Relaxed surfaces of FeTa4Ru2 (I4/mmm)

Miller indices refer to the conventional cell with roughly a = 3.1 Å, c = 22.6 Å. A slab's termination, or an adsorbate's site, needn't be the most stable one. Unless it was free, the lattice is the bulk crystal's, which may come from another functional.

A (001) slab (1 Fe, 2 Ru and 4 Ta atoms, net moment 1.1 μB), relaxed in r2SCAN:
7
Lattice="3.1272 0 0 0 3.1272 0 0 0 24.4196" pbc="T T F"
Ru 0 0 7.54
Ta 1.564 1.564 8.851
Ta 0 0 10.7
Fe 1.564 1.564 12.21
Ta 0 0 13.719
Ta 1.564 1.564 15.569
Ru 0 0 16.88

A (001) slab with H added as an adsorbate (4 Fe, 1 H, 8 Ru and 16 Ta atoms, net moment 4.5 μB), relaxed in r2SCAN with the first 16 atoms held:
29
Lattice="6.2544 0 0 0 6.2544 0 0 0 24.4196" pbc="T T F"
Ru 0 0 6.29
Ru 3.127 0 6.29
Ru 0 3.127 6.29
Ru 3.127 3.127 6.29
Ta 1.564 1.564 7.601
Ta 4.691 1.564 7.601
Ta 1.564 4.691 7.601
Ta 4.691 4.691 7.601
Ta 0 0 9.45
Ta 3.127 0 9.45
Ta 0 3.127 9.45
Ta 3.127 3.127 9.45
Fe 1.564 1.564 10.96
Fe 4.691 1.564 10.96
Fe 1.564 4.691 10.96
Fe 4.691 4.691 10.96
Ta 0 0 12.442
Ta 3.127 0 12.467
Ta 0 3.128 12.468
Ta 3.127 3.127 12.477
Ta 1.556 1.556 14.33
Ta 4.697 1.556 14.329
Ta 1.556 4.699 14.33
Ta 4.697 4.699 14.329
Ru 3.127 0 15.64
Ru 6.252 0.003 15.65
Ru 3.126 3.128 15.628
Ru 6.254 3.127 15.639
H 6.247 0.015 17.299

A (001) slab with H added as an adsorbate (4 Fe, 1 H, 8 Ru and 16 Ta atoms, net moment 4.8 μB), relaxed in r2SCAN with the first 16 atoms held:
29
Lattice="6.2544 0 0 0 6.2544 0 0 0 24.4196" pbc="T T F"
Ru 0 0 6.29
Ru 3.127 0 6.29
Ru 0 3.127 6.29
Ru 3.127 3.127 6.29
Ta 1.564 1.564 7.601
Ta 4.691 1.564 7.601
Ta 1.564 4.691 7.601
Ta 4.691 4.691 7.601
Ta 0 0 9.45
Ta 3.127 0 9.45
Ta 0 3.127 9.45
Ta 3.127 3.127 9.45
Fe 1.564 1.564 10.96
Fe 4.691 1.564 10.96
Fe 1.564 4.691 10.96
Fe 4.691 4.691 10.96
Ta 0 0.006 12.466
Ta 3.127 0.012 12.456
Ta 0 3.121 12.466
Ta 3.127 3.115 12.456
Ta 1.57 1.564 14.34
Ta 4.685 1.564 14.34
Ta 1.585 4.691 14.289
Ta 4.669 4.691 14.289
Ru 3.127 3.15 15.627
Ru 3.127 6.232 15.627
Ru 0 3.194 15.668
Ru 0 6.187 15.668
H 0 1.564 16.437
